Relaxed point defects in UB2 (P6/mmm)

Each is one defect in a periodic cell, named by the atoms that it adds and removes. Nearby atoms may have rearranged, and its site needn't be the most stable one. Unless it was free, the lattice is the bulk crystal's, which may come from another functional.

Cu in place of one U atom (B48CuU23), relaxed in PBEsol:
72
Lattice="6.1073 0 -7.9714 -3.0537 5.2891 -7.9714 3.0537 5.2891 7.9714" pbc="T T T"
Cu 3.057 5.291 -15.182
U 3.057 5.291 -11.919
B 3.06 3.523 -9.965
B 1.525 4.409 -9.965
B 4.587 4.405 -9.965
B 1.525 6.173 -9.965
B 4.587 6.177 -9.965
B 3.06 7.059 -9.965
U 4.603 2.614 -7.991
U -0.035 5.291 -7.991
U 3.057 5.291 -7.983
U 4.603 7.968 -7.991
B 3.056 1.765 -5.999
B 0.004 3.527 -5.999
B 3.059 3.526 -5.999
B 6.111 3.529 -5.999
B 1.527 4.41 -5.999
B 4.585 4.406 -5.999
B 1.527 6.172 -5.999
B 4.585 6.176 -5.999
B 0.004 7.055 -5.999
B 3.059 7.056 -5.999
B 6.111 7.053 -5.999
B 3.056 8.817 -5.999
B 4.575 0.888 -5.949
B 6.112 1.775 -5.949
B -1.515 4.404 -5.949
B -1.515 6.178 -5.949
B 6.112 8.807 -5.949
B 4.575 9.694 -5.949
U 1.526 2.639 -3.991
U 4.581 2.652 -4
U 0.009 5.291 -4
U 3.057 5.291 -3.997
U 6.12 5.291 -3.991
U 1.526 7.943 -3.991
U 4.581 7.93 -4
B 1.518 0.876 -1.997
B 0.004 1.75 -1.997
B 3.051 1.762 -2.003
B 0.004 3.521 -2.003
B 3.054 3.525 -1.999
B 6.116 3.532 -2.003
B 1.529 4.405 -1.999
B 4.588 4.411 -1.999
B 7.65 4.417 -1.997
B 1.529 6.177 -1.999
B 4.588 6.171 -1.999
B 7.65 6.165 -1.997
B 6.116 7.05 -2.003
B 0.004 7.061 -2.003
B 3.054 7.057 -1.999
B 0.004 8.832 -1.997
B 3.051 8.82 -2.003
B 1.518 9.706 -1.997
U 1.511 2.613 -0.025
U 4.584 2.647 -0.017
U 0.004 5.291 -0.017
U 3.057 5.291 -0.019
U 6.149 5.291 -0.025
U 4.584 7.935 -0.017
U 1.511 7.969 -0.025
B 3.055 3.526 1.966
B 1.53 4.407 1.966
B 4.587 4.41 1.966
B 1.53 6.175 1.966
B 4.587 6.172 1.966
B 3.055 7.056 1.966
U 3.057 5.291 3.947
U 1.537 2.659 3.979
U 6.097 5.291 3.979
U 1.537 7.923 3.979

Cu in place of one B atom (B47CuU24), relaxed in PBEsol:
72
Lattice="6.1073 0 -7.9714 -3.0537 5.2891 -7.9714 3.0537 5.2891 7.9714" pbc="T T T"
U 3.057 5.228 -11.935
B 3.053 3.525 -9.963
B 1.527 4.407 -9.968
B 4.588 4.412 -9.963
B 1.53 6.17 -9.981
B 4.586 6.174 -9.982
B 3.057 7.054 -9.996
U 1.525 2.645 -7.97
U 4.531 2.678 -7.991
U 0.032 5.276 -7.971
U 3.056 5.298 -7.979
U 1.537 7.933 -7.979
U 4.578 7.931 -7.979
B 4.413 0.785 -5.977
B 3.009 1.766 -5.977
Cu 6.111 1.765 -5.976
B 0.019 3.508 -5.976
B 3.052 3.531 -5.977
B 6.111 3.727 -5.977
B -1.501 4.367 -5.977
B 1.535 4.407 -5.977
B 4.559 4.45 -5.978
B -1.351 6.073 -5.977
B 1.555 6.169 -5.979
B 4.575 6.196 -5.979
B 0.051 7.055 -5.978
B 3.057 7.054 -5.98
B 6.111 7.059 -5.977
B 3.041 8.797 -5.979
B 6.111 8.811 -5.978
B 4.561 9.656 -5.978
U -1.518 2.642 -3.976
U 1.524 2.644 -3.976
U 4.53 2.677 -3.964
U 0.031 5.274 -3.983
U 3.056 5.296 -3.984
U 6.112 5.324 -3.983
U 1.535 7.934 -3.984
U 4.581 7.932 -3.984
U -1.47 7.967 -3.964
B 1.53 0.881 -1.973
B 0.003 1.765 -1.959
B 3.057 1.76 -1.992
B 0.005 3.529 -1.973
B 3.057 3.533 -1.992
B 6.109 3.529 -2.01
B 1.531 4.413 -1.986
B 4.583 4.413 -1.997
B 7.634 4.412 -1.991
B 1.533 6.174 -1.992
B 4.582 6.174 -1.992
B 7.636 6.174 -1.973
B 0.007 7.053 -1.997
B 3.057 7.054 -1.992
B 6.107 7.053 -1.986
B 0.008 8.815 -1.991
B 3.057 8.814 -1.992
B 1.533 9.696 -1.986
U 1.584 2.677 -0.02
U 0.002 5.323 0
U 3.059 5.296 0.001
U 6.083 5.274 0
U 1.534 7.932 0.001
U 0.003 10.519 -0.02
B 3.062 3.531 1.994
B 4.579 4.407 1.994
B 1.555 4.451 1.995
B 1.54 6.196 1.996
B 4.559 6.169 1.996
B 3.057 7.054 1.997
U 3.058 5.298 3.996
U 6.082 5.276 3.988
